Relaxed structures from a DFT study of Mo on S's site in free-standing monolayer 2H-WS2

They can include metastable forms and reference structures, such as a clean host or a free molecule. Learned potentials proposed many of the starting structures, and made any amorphous part.

A slab (MoS71W36, net moment 2 μB), relaxed in HSE06:
108
Lattice="18.9535 0 0 -9.4768 16.4142 0 0 0 19" pbc="T T F"
S 0 1.823 7.708
S 3.191 1.812 7.808
S 15.762 1.812 7.807
S -1.585 4.592 7.809
S 1.586 4.591 7.809
S -7.87 15.479 7.808
S 7.871 15.479 7.807
S 6.324 1.83 7.886
S 9.477 1.828 7.901
S 12.629 1.83 7.885
S 4.746 4.563 7.881
S 7.9 4.562 7.906
S 11.054 4.562 7.906
S 14.209 4.563 7.88
S -3.168 7.295 7.887
S 0 7.323 7.86
S 3.168 7.296 7.887
S 6.322 7.295 7.907
S 9.477 7.294 7.914
S 12.632 7.295 7.907
S -4.743 10.027 7.903
S -1.583 10.035 7.89
S 1.583 10.036 7.89
S 4.743 10.027 7.902
S 7.899 10.026 7.907
S 11.055 10.026 7.907
S -6.321 12.757 7.887
S -3.155 12.759 7.89
S 0 12.765 7.892
S 3.156 12.759 7.889
S 6.322 12.756 7.886
S 9.477 12.758 7.881
S -4.712 15.486 7.859
S -1.572 15.501 7.889
S 1.572 15.501 7.889
S 4.713 15.486 7.858
W 0 0.044 9.3
W -1.541 2.711 9.301
W 1.541 2.712 9.302
W 3.16 0 9.377
W 6.316 0 9.437
W 12.638 0 9.436
W 15.794 -0.001 9.376
W 4.72 2.733 9.423
W 14.234 2.732 9.422
W -3.147 5.454 9.424
W 0.001 5.47 9.378
W 3.148 5.455 9.424
W -1.579 8.203 9.438
W 1.58 8.204 9.438
W 0 10.941 9.45
W -7.905 13.696 9.424
W -4.74 13.679 9.437
W -1.58 13.678 9.449
W 1.58 13.678 9.449
W 4.741 13.679 9.436
W 7.905 13.695 9.423
W 9.477 0 9.453
W 7.893 2.734 9.458
W 11.061 2.734 9.458
W 6.313 5.467 9.458
W 9.477 5.47 9.469
W 12.642 5.467 9.458
W -4.735 8.202 9.46
W 4.736 8.202 9.459
W 7.897 8.206 9.47
W 11.057 8.206 9.47
W -6.32 10.946 9.46
W -3.159 10.941 9.454
W 3.16 10.941 9.454
W 6.32 10.946 9.459
W 9.477 10.948 9.459
S 3.063 1.808 10.935
S 15.891 1.807 10.934
S -1.516 4.48 10.935
S 1.518 4.481 10.936
S -7.932 15.596 10.935
S 7.932 15.596 10.934
S 6.29 1.821 10.997
S 9.477 1.821 11.014
S 12.664 1.821 10.997
S 4.713 4.543 10.994
S 14.241 4.543 10.994
S 7.89 4.554 11.021
S 11.065 4.554 11.021
S -3.143 7.269 10.998
S 0.001 7.268 10.975
S 3.144 7.27 10.998
S 6.31 7.289 11.021
S 9.477 7.294 11.028
S 12.644 7.289 11.021
S -4.736 10.031 11.016
S -1.577 10.022 11.006
S 1.578 10.022 11.005
S 4.737 10.031 11.015
S 7.898 10.039 11.021
S 11.056 10.039 11.022
S -6.33 12.792 10.998
S -3.165 12.771 11.005
S 0 12.766 11.007
S 3.165 12.771 11.005
S 6.331 12.792 10.998
S 9.477 12.796 10.994
S -4.76 15.514 10.974
S -1.587 15.504 11.005
S 1.587 15.504 11.004
S 4.76 15.514 10.973
Mo -0.003 1.815 11.292

A slab (MoS71W36, net moment 4 μB), relaxed in HSE06:
108
Lattice="18.9535 0 0 -9.4768 16.4142 0 0 0 19" pbc="T T F"
S 0.005 1.827 7.624
S 3.205 1.806 7.664
S 6.331 1.826 7.74
S 12.632 1.828 7.745
S 15.778 1.827 7.686
S -1.587 4.55 7.701
S 1.587 4.607 7.664
S 4.753 4.568 7.73
S 14.213 4.562 7.75
S -0.006 7.308 7.732
S 3.168 7.304 7.74
S 1.578 10.033 7.75
S 3.154 12.761 7.747
S 6.32 12.761 7.746
S -7.91 15.5 7.701
S -4.73 15.491 7.732
S -1.578 15.499 7.75
S 1.572 15.5 7.747
S 4.721 15.492 7.724
S 7.893 15.487 7.686
S 9.48 1.826 7.756
S 7.907 4.563 7.757
S 11.059 4.563 7.763
S -3.164 7.288 7.755
S 6.326 7.301 7.757
S 9.482 7.298 7.769
S 12.636 7.296 7.769
S -4.743 10.028 7.768
S -1.586 10.031 7.757
S 4.742 10.033 7.756
S 7.902 10.032 7.763
S 11.057 10.031 7.769
S -6.326 12.766 7.755
S -3.162 12.761 7.757
S -0.005 12.764 7.753
S 9.479 12.764 7.75
W 18.912 0.055 9.211
W 1.591 2.742 9.158
W 17.401 2.672 9.21
W 3.146 0.013 9.253
W 6.313 0.002 9.298
W 9.475 -0.001 9.31
W 12.636 0 9.296
W 15.801 0.004 9.253
W 4.733 2.739 9.277
W 7.898 2.736 9.311
W 11.062 2.734 9.315
W 14.23 2.73 9.292
W -3.148 5.451 9.298
W 0.005 5.453 9.252
W 3.159 5.465 9.277
W 6.319 5.472 9.307
W 9.48 5.472 9.323
W 12.641 5.467 9.32
W -4.734 8.201 9.325
W -1.58 8.199 9.306
W 1.579 8.202 9.298
W 4.739 8.207 9.311
W 7.899 8.21 9.323
W 11.059 8.209 9.329
W -6.321 10.95 9.325
W -3.161 10.941 9.32
W -0.002 10.939 9.312
W 3.158 10.941 9.31
W 6.32 10.948 9.315
W 9.476 10.95 9.321
W -7.909 13.699 9.298
W -4.746 13.682 9.307
W -1.583 13.678 9.312
W 1.578 13.677 9.307
W 4.738 13.679 9.297
W 7.9 13.694 9.293
S 3.083 1.829 10.798
S 15.864 1.802 10.818
S -1.526 4.467 10.811
S 1.546 4.49 10.798
S 4.726 4.552 10.846
S 0.003 7.262 10.84
S -4.765 15.521 10.841
S 4.756 15.512 10.838
S -7.95 15.595 10.811
S 7.913 15.574 10.818
S 6.298 1.826 10.853
S 9.477 1.821 10.87
S 12.656 1.818 10.859
S 14.235 4.543 10.863
S 7.893 4.557 10.872
S 11.062 4.554 10.878
S -3.144 7.269 10.868
S 3.151 7.276 10.854
S 6.313 7.292 10.872
S 9.477 7.295 10.883
S 12.642 7.289 10.883
S -4.738 10.031 10.881
S -1.577 10.021 10.871
S 1.579 10.021 10.865
S 4.737 10.032 10.87
S 7.895 10.039 10.879
S 11.054 10.039 10.884
S -6.332 12.793 10.869
S -3.166 12.773 10.871
S -0.001 12.766 10.868
S 3.162 12.77 10.862
S 6.323 12.787 10.86
S 9.473 12.792 10.864
S -1.588 15.506 10.864
S 1.584 15.503 10.862
Mo 0.212 1.95 11.376

A slab (MoS71W36, charge -1, net moment 3 μB), relaxed in r2SCAN+rVV10:
108
Lattice="19.0199 0 0 -9.5099 16.4717 0 0 0 19" pbc="T T F"
S 0 1.83 7.703
S 3.204 1.815 7.757
S 6.35 1.831 7.832
S 9.51 1.831 7.849
S 12.671 1.831 7.832
S 15.818 1.816 7.759
S -1.589 4.61 7.758
S 1.589 4.611 7.757
S 4.762 4.579 7.824
S 14.259 4.579 7.824
S -3.175 7.328 7.832
S 0 7.348 7.812
S 3.176 7.328 7.832
S -4.755 10.065 7.849
S -1.586 10.073 7.842
S 1.587 10.073 7.841
S 4.756 10.065 7.849
S -6.336 12.802 7.832
S -3.164 12.806 7.842
S 0 12.811 7.846
S 3.165 12.806 7.841
S 6.337 12.802 7.832
S 9.511 12.804 7.824
S -7.896 15.535 7.758
S -4.731 15.542 7.812
S 4.732 15.543 7.812
S 7.896 15.535 7.758
S -1.577 15.554 7.841
S 1.578 15.554 7.842
S 7.928 4.576 7.851
S 11.093 4.576 7.851
S 6.342 7.322 7.851
S 9.51 7.32 7.857
S 12.679 7.322 7.851
S 7.925 10.063 7.851
S 11.096 10.063 7.851
W 0 0.02 9.27
W 3.169 0.001 9.336
W 15.852 0.001 9.337
W -1.566 2.735 9.272
W 1.569 2.735 9.269
W 0 5.489 9.337
W 6.34 -0.001 9.392
W 9.51 -0.001 9.409
W 12.681 -0.001 9.392
W 4.742 2.74 9.37
W 7.922 2.743 9.409
W 11.099 2.743 9.409
W 14.279 2.74 9.371
W -3.159 5.481 9.371
W 3.159 5.481 9.371
W 6.335 5.487 9.405
W 9.51 5.489 9.417
W 12.685 5.487 9.405
W -4.751 8.233 9.409
W -1.584 8.235 9.392
W 1.584 8.235 9.392
W 4.751 8.234 9.409
W 7.924 8.236 9.417
W 11.097 8.236 9.417
W -6.339 10.985 9.409
W -3.169 10.981 9.409
W 0 10.981 9.407
W 3.17 10.981 9.409
W 6.34 10.985 9.409
W 9.51 10.987 9.405
W -7.927 13.74 9.371
W -4.754 13.727 9.392
W -1.584 13.726 9.407
W 1.585 13.726 9.407
W 4.755 13.727 9.392
W 7.928 13.74 9.371
S 3.075 1.824 10.893
S 15.945 1.824 10.894
S -1.533 4.496 10.894
S 1.533 4.495 10.893
S 4.73 4.561 10.945
S 14.29 4.561 10.945
S 0 7.294 10.935
S 9.511 12.84 10.945
S -7.967 15.642 10.894
S -4.778 15.57 10.935
S 4.778 15.569 10.935
S 7.968 15.641 10.893
S 6.312 1.829 10.954
S 9.51 1.829 10.972
S 12.708 1.829 10.954
S 7.917 4.571 10.973
S 11.104 4.571 10.973
S -3.155 7.297 10.954
S 3.155 7.297 10.954
S 6.332 7.315 10.973
S 9.51 7.32 10.979
S 12.688 7.315 10.973
S -4.753 10.066 10.972
S -1.583 10.058 10.966
S 1.584 10.058 10.966
S 4.754 10.066 10.972
S 7.926 10.075 10.973
S 11.094 10.075 10.973
S -6.353 12.836 10.954
S -3.176 12.816 10.966
S 0.001 12.811 10.97
S 3.177 12.816 10.966
S 6.353 12.836 10.954
S -1.592 15.559 10.966
S 1.593 15.559 10.966
Mo 0.005 1.83 11.297

A slab (MoS71W36, charge -1, net moment 3 μB), relaxed in HSE06:
108
Lattice="18.9535 0 0 -9.4768 16.4142 0 0 0 19" pbc="T T F"
S 0 1.824 7.697
S 3.191 1.81 7.745
S 15.763 1.81 7.744
S -1.583 4.594 7.744
S 1.584 4.594 7.745
S -7.869 15.482 7.745
S 7.87 15.481 7.744
S 6.326 1.825 7.814
S 9.477 1.825 7.829
S 12.627 1.825 7.813
S 4.745 4.563 7.808
S 7.899 4.56 7.831
S 11.054 4.56 7.83
S 14.209 4.563 7.806
S -3.164 7.302 7.813
S 0 7.32 7.795
S 3.165 7.302 7.814
S 6.32 7.297 7.831
S 9.477 7.295 7.837
S 12.634 7.297 7.83
S -4.739 10.03 7.829
S -1.58 10.038 7.822
S 1.581 10.038 7.822
S 4.74 10.03 7.829
S 7.897 10.028 7.831
S 11.057 10.029 7.831
S -6.314 12.758 7.814
S -3.153 12.762 7.822
S 0 12.766 7.826
S 3.154 12.762 7.822
S 6.315 12.758 7.813
S 9.477 12.759 7.807
S -4.717 15.49 7.796
S -1.573 15.5 7.822
S 1.573 15.5 7.821
S 4.717 15.49 7.794
W 0 0.015 9.255
W 3.158 0.001 9.318
W 15.797 0.001 9.316
W -1.566 2.728 9.254
W 1.566 2.728 9.255
W 14.227 2.732 9.349
W -3.15 5.463 9.35
W 0 5.47 9.317
W 6.318 -0.001 9.369
W 9.477 -0.001 9.384
W 12.636 -0.001 9.368
W 4.727 2.732 9.351
W 7.894 2.734 9.385
W 11.06 2.733 9.384
W 3.15 5.463 9.351
W 6.313 5.469 9.382
W 9.477 5.47 9.392
W 12.64 5.469 9.381
W -4.735 8.205 9.384
W -1.578 8.207 9.369
W 1.579 8.207 9.369
W 4.735 8.205 9.385
W 7.896 8.208 9.392
W 11.058 8.208 9.392
W -6.317 10.947 9.385
W -3.158 10.943 9.384
W 0 10.943 9.383
W 3.159 10.943 9.384
W 6.318 10.947 9.385
W 9.477 10.948 9.382
W -7.9 13.69 9.351
W -4.738 13.679 9.369
W -1.579 13.678 9.383
W 1.58 13.678 9.382
W 4.738 13.679 9.369
W 7.9 13.69 9.35
S 3.073 1.819 10.871
S 6.293 1.823 10.927
S 9.477 1.822 10.942
S 12.661 1.823 10.926
S 15.881 1.819 10.869
S -1.532 4.487 10.87
S 1.532 4.487 10.87
S 4.716 4.547 10.92
S 14.237 4.546 10.918
S 7.89 4.556 10.944
S 11.064 4.556 10.943
S -3.145 7.274 10.926
S 0 7.27 10.908
S 3.146 7.274 10.927
S 6.311 7.29 10.944
S 9.477 7.295 10.949
S 12.643 7.29 10.943
S -4.737 10.031 10.942
S -1.578 10.024 10.937
S 1.579 10.024 10.938
S 4.738 10.032 10.943
S 7.898 10.039 10.944
S 11.056 10.039 10.944
S -6.329 12.788 10.927
S -3.164 12.771 10.937
S 0 12.767 10.941
S 3.165 12.771 10.937
S 6.33 12.789 10.926
S 9.477 12.792 10.919
S -4.759 15.514 10.909
S -1.586 15.505 10.937
S 1.587 15.505 10.937
S 4.76 15.515 10.907
S -7.936 15.579 10.87
S 7.936 15.579 10.87
Mo 0 1.824 11.303

A slab (MoS71W36, charge -2, net moment 4 μB), relaxed in r2SCAN+rVV10:
108
Lattice="19.0199 0 0 -9.5099 16.4717 0 0 0 19" pbc="T T F"
S -0.001 1.828 7.707
S 3.203 1.816 7.762
S 6.349 1.832 7.847
S 12.67 1.83 7.846
S 15.817 1.816 7.764
S -1.586 4.612 7.768
S 1.589 4.611 7.763
S 4.761 4.577 7.842
S 14.258 4.576 7.84
S -3.177 7.327 7.846
S -0.001 7.349 7.825
S 3.177 7.327 7.847
S -6.336 12.801 7.846
S 6.336 12.802 7.846
S 9.509 12.804 7.838
S -7.892 15.536 7.768
S -4.73 15.54 7.825
S 4.73 15.542 7.824
S 7.894 15.534 7.765
S 9.509 1.832 7.865
S 7.929 4.576 7.867
S 11.093 4.577 7.869
S 6.343 7.323 7.867
S 9.51 7.32 7.875
S 12.678 7.322 7.868
S -4.756 10.064 7.867
S -1.586 10.072 7.858
S 1.588 10.074 7.858
S 4.756 10.063 7.865
S 7.926 10.063 7.869
S 11.095 10.064 7.869
S -3.165 12.806 7.857
S -0.001 12.81 7.862
S 3.165 12.806 7.856
S -1.576 15.554 7.858
S 1.578 15.554 7.857
W -0.001 0.017 9.273
W 3.172 0.008 9.345
W 15.854 0.005 9.344
W -1.569 2.734 9.275
W 1.569 2.735 9.271
W 0.005 5.489 9.345
W 6.337 0 9.404
W 9.512 0.002 9.422
W 12.682 -0.001 9.404
W 4.736 2.732 9.381
W 7.92 2.743 9.423
W 11.099 2.741 9.423
W 14.281 2.735 9.381
W -3.157 5.479 9.382
W 3.151 5.479 9.382
W 6.337 5.49 9.418
W 9.51 5.488 9.432
W 12.689 5.487 9.419
W -4.751 8.23 9.423
W -1.585 8.232 9.404
W 1.584 8.232 9.404
W 4.752 8.231 9.423
W 7.923 8.236 9.432
W 11.097 8.236 9.432
W -6.341 10.987 9.423
W -3.168 10.983 9.423
W -0.001 10.979 9.42
W 3.173 10.984 9.422
W 6.339 10.986 9.423
W 9.511 10.993 9.419
W -7.928 13.741 9.382
W -4.757 13.726 9.405
W -1.587 13.725 9.42
W 1.586 13.725 9.42
W 4.756 13.727 9.404
W 7.926 13.741 9.381
S 3.068 1.826 10.902
S 15.952 1.824 10.902
S -1.528 4.492 10.899
S 1.53 4.49 10.9
S -0.001 7.291 10.944
S -7.968 15.648 10.899
S -4.78 15.569 10.944
S 4.78 15.57 10.943
S 7.97 15.647 10.9
S 6.31 1.829 10.965
S 9.509 1.829 10.983
S 12.71 1.828 10.964
S 4.726 4.557 10.951
S 7.916 4.571 10.985
S 11.105 4.572 10.984
S 14.293 4.555 10.954
S -3.154 7.294 10.965
S 3.155 7.294 10.964
S 6.332 7.315 10.985
S 9.51 7.32 10.992
S 12.689 7.314 10.986
S -4.754 10.065 10.983
S -1.583 10.056 10.977
S 1.585 10.058 10.976
S 4.754 10.065 10.983
S 7.927 10.077 10.984
S 11.093 10.077 10.985
S -6.354 12.837 10.965
S -3.178 12.817 10.977
S 0 12.81 10.981
S 3.178 12.817 10.977
S 6.354 12.838 10.964
S 9.508 12.846 10.955
S -1.592 15.56 10.976
S 1.594 15.56 10.976
Mo 0.002 1.824 11.293

A slab (MoS71W36, charge -2, net moment 2 μB), relaxed in r2SCAN+rVV10:
108
Lattice="19.0199 0 0 -9.5099 16.4717 0 0 0 19" pbc="T T F"
S 0 1.83 7.708
S 3.202 1.816 7.764
S 6.348 1.832 7.847
S 12.671 1.831 7.847
S 15.817 1.817 7.767
S -1.588 4.611 7.768
S 1.588 4.611 7.765
S 4.76 4.577 7.841
S 14.258 4.578 7.838
S -3.177 7.328 7.846
S -0.001 7.348 7.826
S 3.176 7.327 7.846
S -6.337 12.801 7.846
S 6.336 12.803 7.847
S 9.509 12.803 7.837
S -7.895 15.536 7.769
S -4.732 15.541 7.826
S 4.731 15.542 7.825
S 7.896 15.534 7.767
S 9.508 1.832 7.866
S 7.928 4.576 7.867
S 11.092 4.577 7.868
S 6.341 7.323 7.867
S 9.509 7.32 7.875
S 12.678 7.322 7.868
S -4.757 10.064 7.866
S -1.586 10.072 7.858
S 1.587 10.074 7.858
S 4.755 10.063 7.866
S 7.925 10.063 7.868
S 11.095 10.064 7.868
S -3.165 12.807 7.858
S -0.001 12.81 7.863
S 3.165 12.806 7.857
S -1.577 15.554 7.858
S 1.577 15.555 7.858
W -0.001 0.022 9.275
W 3.169 0.006 9.345
W 15.853 0.004 9.345
W -1.566 2.733 9.277
W 1.568 2.734 9.274
W 0.002 5.487 9.345
W 6.337 0 9.404
W 9.51 0.001 9.422
W 12.682 -0.001 9.404
W 4.736 2.735 9.382
W 7.919 2.743 9.422
W 11.099 2.742 9.422
W 14.281 2.739 9.381
W -3.158 5.48 9.382
W 3.152 5.48 9.382
W 6.335 5.488 9.418
W 9.509 5.488 9.431
W 12.687 5.486 9.418
W -4.75 8.231 9.422
W -1.587 8.232 9.404
W 1.584 8.233 9.404
W 4.751 8.231 9.422
W 7.922 8.235 9.431
W 11.096 8.236 9.431
W -6.34 10.987 9.422
W -3.169 10.982 9.422
W 0 10.98 9.42
W 3.171 10.982 9.422
W 6.339 10.986 9.422
W 9.509 10.991 9.418
W -7.929 13.74 9.381
W -4.758 13.726 9.404
W -1.587 13.726 9.42
W 1.585 13.726 9.42
W 4.755 13.728 9.404
W 7.929 13.741 9.381
S 3.07 1.825 10.902
S 15.949 1.825 10.901
S -1.53 4.493 10.9
S 1.53 4.492 10.901
S -0.001 7.291 10.943
S -7.969 15.646 10.899
S -4.781 15.57 10.943
S 4.78 15.57 10.943
S 7.97 15.644 10.899
S 6.309 1.83 10.964
S 9.509 1.829 10.982
S 12.71 1.829 10.964
S 4.725 4.558 10.952
S 7.916 4.571 10.984
S 11.104 4.572 10.984
S 14.292 4.558 10.954
S -3.155 7.294 10.965
S 3.154 7.294 10.964
S 6.331 7.315 10.984
S 9.509 7.32 10.991
S 12.689 7.314 10.984
S -4.755 10.065 10.982
S -1.583 10.056 10.976
S 1.584 10.057 10.976
S 4.753 10.065 10.982
S 7.926 10.076 10.983
S 11.093 10.077 10.983
S -6.355 12.837 10.965
S -3.178 12.817 10.977
S -0.001 12.81 10.98
S 3.178 12.817 10.976
S 6.354 12.838 10.963
S 9.509 12.843 10.955
S -1.593 15.56 10.976
S 1.593 15.561 10.976
Mo 0.004 1.828 11.292

A slab (MoS71W36, charge -2), relaxed in r2SCAN+rVV10:
108
Lattice="19.0199 0 0 -9.5099 16.4717 0 0 0 19" pbc="T T F"
S 15.57 1.696 7.603
S 0.122 1.827 7.715
S 3.265 1.789 7.83
S 7.947 15.54 7.825
S 6.363 1.826 7.942
S 9.494 1.824 7.95
S 12.606 1.822 7.903
S 14.294 4.613 7.943
S 3.142 12.775 7.94
S 6.339 12.791 7.916
S 9.526 12.804 7.928
S -4.732 15.533 7.926
S -1.589 15.539 7.949
S 1.541 15.528 7.924
S 4.673 15.481 7.851
S -7.911 15.552 7.884
S 4.756 4.597 7.97
S 7.93 4.581 7.97
S 11.098 4.58 7.961
S -1.529 4.663 7.972
S 1.586 4.656 7.972
S -3.152 7.319 8.01
S 0.007 7.327 8.022
S 3.176 7.325 8.004
S 6.344 7.327 7.983
S 9.519 7.325 7.978
S 12.693 7.324 7.979
S -4.75 10.065 7.982
S -1.585 10.051 8
S 1.579 10.051 7.993
S 4.754 10.056 7.975
S 7.933 10.062 7.966
S 11.104 10.064 7.971
S -6.336 12.807 7.951
S -3.167 12.795 7.967
S -0.015 12.787 7.966
W 17.301 2.559 9.058
W 6.29 16.45 9.327
W 3.175 0.003 9.448
W 0.018 0.093 9.374
W 14.255 2.701 9.406
W 1.673 2.756 9.393
W 7.93 13.752 9.444
W 4.764 2.728 9.485
W 7.928 2.738 9.521
W 11.08 2.733 9.507
W 6.349 5.492 9.535
W 9.519 5.489 9.532
W 12.695 5.477 9.519
W -4.752 8.242 9.549
W 7.933 8.241 9.539
W 11.103 8.238 9.539
W -6.341 10.994 9.533
W -3.172 10.985 9.548
W 3.17 10.981 9.534
W 6.346 10.992 9.516
W 9.515 10.996 9.518
W -4.756 13.726 9.513
W -1.59 13.72 9.526
W 1.575 13.716 9.509
W 4.74 13.711 9.468
W -7.929 13.754 9.483
W 3.142 16.447 9.451
W -3.169 16.465 9.503
W -0.01 16.461 9.508
W -3.135 5.489 9.566
W 3.174 5.492 9.556
W 0.022 5.553 9.648
W -1.575 8.241 9.583
W 1.591 8.244 9.574
W 4.766 8.241 9.553
W -0.002 10.981 9.552
S 15.938 1.794 10.849
Mo -0.419 2.804 10.889
S 7.936 15.672 10.927
S 3.139 1.812 11.015
S 12.705 1.803 11.017
S 14.283 4.499 11.044
S 6.356 12.859 11.037
S 9.496 12.865 11.044
S 4.773 15.568 10.979
S -7.982 15.668 11.002
S 6.33 1.819 11.069
S 9.511 1.816 11.078
S 1.611 4.499 11.13
S 4.773 4.545 11.083
S 7.934 4.566 11.091
S 11.111 4.557 11.081
S -3.187 7.327 11.123
S 3.19 7.32 11.126
S 6.355 7.319 11.105
S 9.519 7.32 11.098
S 12.686 7.302 11.097
S -4.765 10.08 11.106
S -1.591 10.084 11.125
S 1.597 10.087 11.117
S 4.771 10.088 11.096
S 7.932 10.089 11.086
S 11.092 10.083 11.092
S -6.362 12.849 11.075
S -3.18 12.826 11.094
S 0.001 12.823 11.094
S 3.179 12.828 11.069
S -4.778 15.57 11.05
S -1.592 15.557 11.078
S 1.592 15.555 11.057
S 0.027 7.386 11.175
S -1.561 4.856 11.397

A slab (MoS71W36, charge -2, net moment 2 μB), relaxed in HSE06:
108
Lattice="18.9535 0 0 -9.4768 16.4142 0 0 0 19" pbc="T T F"
S -0.001 1.824 7.7
S 3.193 1.811 7.749
S 6.327 1.826 7.831
S 12.628 1.825 7.835
S 15.762 1.811 7.756
S -1.584 4.594 7.757
S 1.583 4.596 7.752
S 4.745 4.563 7.824
S 14.209 4.562 7.828
S -3.165 7.301 7.832
S 0 7.321 7.813
S 3.166 7.302 7.831
S -1.58 10.037 7.843
S 1.581 10.038 7.843
S -6.314 12.757 7.831
S -3.154 12.762 7.843
S 0.001 12.765 7.848
S 3.155 12.762 7.844
S 6.314 12.758 7.832
S 9.477 12.757 7.822
S -7.868 15.481 7.754
S -4.715 15.488 7.81
S -1.57 15.5 7.842
S 1.573 15.501 7.844
S 4.717 15.489 7.814
S 7.868 15.48 7.756
S 9.477 1.825 7.851
S 7.902 4.561 7.851
S 11.054 4.561 7.853
S 6.32 7.297 7.851
S 9.477 7.294 7.86
S 12.635 7.296 7.854
S -4.739 10.028 7.851
S 4.74 10.029 7.851
S 7.898 10.028 7.853
S 11.057 10.028 7.853
W 0 0.018 9.257
W 3.157 0.006 9.323
W 15.798 0.005 9.329
W -1.564 2.725 9.263
W 1.567 2.727 9.256
W 0.001 5.467 9.327
W 6.316 -0.001 9.383
W 9.477 0.001 9.403
W 12.639 -0.001 9.387
W 4.722 2.728 9.361
W 7.893 2.734 9.402
W 11.061 2.734 9.404
W 14.231 2.729 9.366
W -3.146 5.461 9.365
W 3.145 5.461 9.362
W 6.314 5.469 9.398
W 9.477 5.469 9.412
W 12.641 5.468 9.401
W -4.734 8.202 9.404
W -1.58 8.204 9.386
W 1.581 8.204 9.385
W 4.735 8.202 9.402
W 7.896 8.207 9.411
W 11.058 8.207 9.412
W -6.317 10.948 9.402
W -3.158 10.943 9.403
W 0.001 10.941 9.401
W 3.16 10.943 9.403
W 6.318 10.948 9.402
W 9.477 10.952 9.399
W -7.901 13.691 9.362
W -4.74 13.679 9.384
W -1.58 13.679 9.401
W 1.581 13.679 9.402
W 4.741 13.68 9.386
W 7.903 13.69 9.363
S 3.067 1.82 10.876
S 6.288 1.824 10.938
S 12.665 1.823 10.942
S 15.887 1.819 10.882
S -1.527 4.483 10.879
S 1.529 4.481 10.877
S 4.712 4.543 10.927
S 14.241 4.543 10.932
S -3.144 7.271 10.942
S 0.001 7.265 10.919
S 3.146 7.27 10.939
S -6.331 12.792 10.939
S 6.333 12.792 10.94
S 9.478 12.796 10.931
S -4.765 15.516 10.917
S 4.765 15.515 10.921
S -7.937 15.586 10.874
S 7.941 15.583 10.876
S 9.475 1.823 10.958
S 7.889 4.556 10.959
S 11.064 4.556 10.961
S 6.31 7.289 10.959
S 9.476 7.294 10.966
S 12.645 7.289 10.961
S -4.738 10.03 10.958
S -1.577 10.021 10.952
S 1.579 10.022 10.952
S 4.738 10.029 10.957
S 7.9 10.041 10.959
S 11.055 10.042 10.959
S -3.167 12.773 10.951
S 0 12.765 10.956
S 3.168 12.772 10.953
S -1.587 15.507 10.951
S 1.587 15.507 10.953
Mo 0.009 1.819 11.3

A slab (MoS71W36, charge +2), relaxed in HSE06:
108
Lattice="18.9535 0 0 -9.4768 16.4142 0 0 0 19" pbc="T T F"
S 0.009 1.819 7.786
S 1.572 4.653 7.848
S 7.813 15.462 7.848
S 3.217 1.793 7.891
S -7.842 15.468 7.892
S 6.324 1.838 7.992
S 9.482 1.833 8.005
S 12.645 1.838 7.994
S 15.819 1.848 7.953
S -1.588 4.527 7.953
S 4.758 4.565 7.953
S 7.911 4.56 7.996
S 11.065 4.56 8.008
S 14.218 4.558 7.997
S -3.167 7.28 7.994
S -0.018 7.327 7.955
S 3.166 7.314 7.96
S 6.327 7.298 7.981
S 9.487 7.289 7.999
S 12.64 7.287 8.008
S -4.743 10.022 8.005
S -1.595 10.039 7.991
S 1.57 10.044 7.975
S 4.736 10.032 7.975
S 7.899 10.021 7.981
S 11.063 10.019 7.996
S 9.482 12.747 7.953
S -6.328 12.754 7.992
S -3.168 12.766 8
S -0.014 12.775 7.991
S 3.142 12.768 7.975
S 6.305 12.751 7.96
S -4.718 15.491 7.982
S -1.583 15.511 8
S 1.565 15.512 7.991
S 4.702 15.501 7.955
W 1.591 2.779 9.318
W 9.445 16.383 9.319
W 3.16 -0.001 9.506
W 12.635 0.006 9.54
W 15.791 0.009 9.475
W -1.465 2.67 9.484
W 14.248 2.734 9.545
W 4.714 2.756 9.516
W -3.142 5.444 9.545
W -0.01 5.47 9.475
W 3.157 5.465 9.491
W 6.317 5.474 9.539
W -1.585 8.205 9.54
W 1.575 8.209 9.52
W 4.738 8.209 9.533
W 7.9 8.205 9.548
W -0.007 10.946 9.545
W 3.155 10.945 9.535
W 6.316 10.942 9.533
W 9.474 10.942 9.539
W 1.573 13.683 9.545
W 4.734 13.681 9.52
W 7.902 13.683 9.491
W 11.026 13.689 9.516
W 6.307 0.009 9.553
W 9.472 0.008 9.56
W 7.897 2.742 9.56
W 11.067 2.738 9.565
W 9.482 5.472 9.563
W 12.646 5.465 9.568
W 11.059 8.203 9.563
W 14.219 8.196 9.565
W -3.168 10.942 9.56
W 12.63 10.94 9.56
W -4.752 13.683 9.553
W -1.589 13.684 9.557
S 1.531 4.503 11
S 7.921 15.572 11
S 3.078 1.81 11.097
S 6.285 1.844 11.1
S 9.479 1.829 11.121
S 12.666 1.821 11.109
S 15.896 1.8 11.061
S -1.509 4.484 11.061
S 14.243 4.544 11.115
S 4.716 4.573 11.078
S 7.889 4.567 11.115
S 11.063 4.558 11.126
S -3.141 7.27 11.109
S 0.003 7.275 11.068
S 3.148 7.277 11.071
S 6.311 7.298 11.1
S 9.473 7.297 11.12
S 12.641 7.29 11.126
S -4.742 10.027 11.121
S -1.58 10.025 11.108
S 1.579 10.025 11.092
S 4.735 10.033 11.093
S 7.891 10.036 11.1
S 11.046 10.034 11.115
S -6.352 12.785 11.1
S -3.172 12.771 11.116
S -0.003 12.768 11.108
S 3.164 12.77 11.092
S 6.328 12.785 11.072
S 9.454 12.78 11.079
S -4.754 15.511 11.1
S -1.59 15.511 11.116
S 1.584 15.505 11.108
S 4.758 15.51 11.068
S -7.926 15.58 11.097
Mo 0.653 1.448 11.214
